Relaxed structures: RuPt8

In RuPt8, a fraction x of the Pt atoms was replaced by Pd. Every composition used one cell of 9 atoms with 8 of these sites, and the atoms and the lattice relaxed.

RuPt8 (I4/mmm), relaxed in vdW-DF2 (VASP) (doubtful: the cells may be in different spin or electronic states, so their differences needn't come from the stated change):
{"group": "I4/mmm", "cell": {"a": 8.69, "c": 4.072}, "sites": [["Pt", "8h", 0.1634, 0.1634, 0.5], ["Pt", "8i", 0, 0.3297, 0], ["Ru", "2a", 0, 0, 0]]}

RuPd2Pt6 (Immm), spin-polarized, relaxed in vdW-DF2 (VASP) (doubtful):
{"group": "Immm", "cell": {"a": 4.092, "b": 8.654, "c": 8.692}, "sites": [["Pd", "4g", 0, 0.332, 0], ["Pt", "4i", 0, 0, 0.3298], ["Pt", "8l", 0, 0.3363, 0.337], ["Ru", "2a", 0, 0, 0]]}

RuPd5Pt3 (Imm2), spin-polarized, relaxed in PBEsol (VASP) (doubtful: the cells may be in different spin or electronic states, so their differences needn't come from the stated change):
{"group": "Imm2", "cell": {"a": 3.881, "b": 8.214, "c": 8.228}, "sites": [["Pd", "2a", 0, 0, 0.6676], ["Pd", "4d", 0, 0.3315, 0.0001], ["Pd", "4d", 0, 0.3354, 0.6654], ["Pt", "2a", 0, 0, 0.3284], ["Pt", "4d", 0, 0.3363, 0.3375], ["Ru", "2a", 0, 0, 0.998]]}

RuPd5Pt3 (Imm2), spin-polarized, relaxed in vdW-DF2 (VASP) (doubtful):
{"group": "Imm2", "cell": {"a": 4.085, "b": 8.635, "c": 8.659}, "sites": [["Pd", "2a", 0, 0, 0.6679], ["Pd", "4d", 0, 0.3315, 0.0001], ["Pd", "4d", 0, 0.3354, 0.6652], ["Pt", "2a", 0, 0, 0.3279], ["Pt", "4d", 0, 0.3367, 0.3381], ["Ru", "2a", 0, 0, 0.9974]]}

RuPd7Pt (Imm2), spin-polarized, relaxed in PBEsol (VASP) (doubtful: the cells may be in different spin or electronic states, so their differences needn't come from the stated change):
{"group": "Imm2", "cell": {"a": 3.871, "b": 8.21, "c": 8.205}, "sites": [["Pd", "2a", 0, 0, 0.6691], ["Pd", "4d", 0, 0.3313, 0.9996], ["Pd", "4d", 0, 0.3356, 0.664], ["Pd", "4d", 0, 0.3365, 0.3362], ["Pt", "2a", 0, 0, 0.3298], ["Ru", "2a", 0, 0, 0.0014]]}

RuPd7Pt (Imm2), spin-polarized, relaxed in vdW-DF2 (VASP) (doubtful: the cells may be in different spin or electronic states, so their differences needn't come from the stated change):
{"group": "Imm2", "cell": {"a": 4.083, "b": 8.636, "c": 8.632}, "sites": [["Pd", "2a", 0, 0, 0.6697], ["Pd", "4d", 0, 0.3312, 0.9995], ["Pd", "4d", 0, 0.3355, 0.6638], ["Pd", "4d", 0, 0.3367, 0.3363], ["Pt", "2a", 0, 0, 0.3289], ["Ru", "2a", 0, 0, 0.0021]]}

RuPd8 (I4/mmm), spin-polarized, relaxed in vdW-DF2 (VASP) (doubtful: the cells may be in different spin or electronic states, so their differences needn't come from the stated change):
{"group": "I4/mmm", "cell": {"a": 8.648, "c": 4.064}, "sites": [["Pd", "8h", 0.1638, 0.1638, 0.5], ["Pd", "8i", 0, 0.3306, 0], ["Ru", "2a", 0, 0, 0]]}
